Relaxed structures from a DFT study of the etch step Cl2(g) → Cl (on 1 W) + Cl (on 2 W) (Cl2 breaking its Cl-Cl bond) on bare tetragonal W2N(001), of the β-Mo2N type

They can include metastable forms and reference structures, such as a clean host or a free molecule. Learned potentials proposed many of the starting structures, and made any amorphous part.

A slab (32 N and 64 W atoms), relaxed in r2SCAN+rVV10 with the first 48 atoms held:
96
Lattice="12.1025 0 0 0 12.1025 0 0 0 22.5" pbc="T T F"
W 3.026 0 6
W 9.077 0 6
W 0 3.026 6
W 6.051 3.026 6
W 3.026 6.051 6
W 9.077 6.051 6
W 0 9.077 6
W 6.051 9.077 6
N 4.538 1.513 6.143
N 10.59 1.513 6.143
N 1.513 4.538 6.143
N 7.564 4.538 6.143
N 4.538 7.564 6.143
N 10.59 7.564 6.143
N 1.513 10.59 6.143
N 7.564 10.59 6.143
W 0 0 6.286
W 6.051 0 6.286
W 3.026 3.026 6.286
W 9.077 3.026 6.286
W 0 6.051 6.286
W 6.051 6.051 6.286
W 3.026 9.077 6.286
W 9.077 9.077 6.286
W 1.513 1.513 7.96
W 7.564 1.513 7.96
W 4.538 4.538 7.96
W 10.59 4.538 7.96
W 1.513 7.564 7.96
W 7.564 7.564 7.96
W 4.538 10.59 7.96
W 10.59 10.59 7.96
N 3.026 0 8.103
N 9.077 0 8.103
N 0 3.026 8.103
N 6.051 3.026 8.103
N 3.026 6.051 8.103
N 9.077 6.051 8.103
N 0 9.077 8.103
N 6.051 9.077 8.103
W 4.538 1.513 8.246
W 10.59 1.513 8.246
W 1.513 4.538 8.246
W 7.564 4.538 8.246
W 4.538 7.564 8.246
W 10.59 7.564 8.246
W 1.513 10.59 8.246
W 7.564 10.59 8.246
W 0 0 10.138
W 6.049 0.001 10.138
N 1.513 1.512 10.075
N 7.563 1.512 10.076
W 3.025 3.025 10.136
W 9.078 3.024 10.138
N 4.539 4.537 10.076
N 10.59 4.537 10.075
W 0.001 6.051 10.139
W 6.051 6.052 10.139
N 1.513 7.562 10.075
N 7.565 7.564 10.075
W 3.024 9.077 10.136
W 9.077 9.078 10.138
N 4.537 10.589 10.075
N 10.59 10.589 10.075
W 3.026 -0.001 10.344
W 9.078 0.001 10.343
W 0.001 3.025 10.343
W 6.052 3.026 10.343
W 3.027 6.05 10.344
W 9.078 6.051 10.343
W 0.001 9.077 10.343
W 6.052 9.077 10.343
W 4.536 1.513 11.977
W 10.588 1.51 11.978
W 1.516 4.538 11.978
W 7.569 4.538 11.975
W 4.537 7.563 11.977
W 10.587 7.562 11.977
W 1.514 10.587 11.978
W 7.567 10.589 11.976
W 1.513 1.512 12.084
W 7.563 1.513 12.084
W 4.545 4.539 12.084
W 10.594 4.537 12.084
W 1.512 7.563 12.084
W 7.562 7.563 12.084
W 4.544 10.589 12.084
W 10.594 10.588 12.083
N 0.002 -0.001 12.348
N 6.052 0 12.35
N 3.027 3.026 12.346
N 9.079 3.024 12.347
N 0.001 6.051 12.348
N 6.053 6.05 12.35
N 3.028 9.077 12.345
N 9.078 9.077 12.346
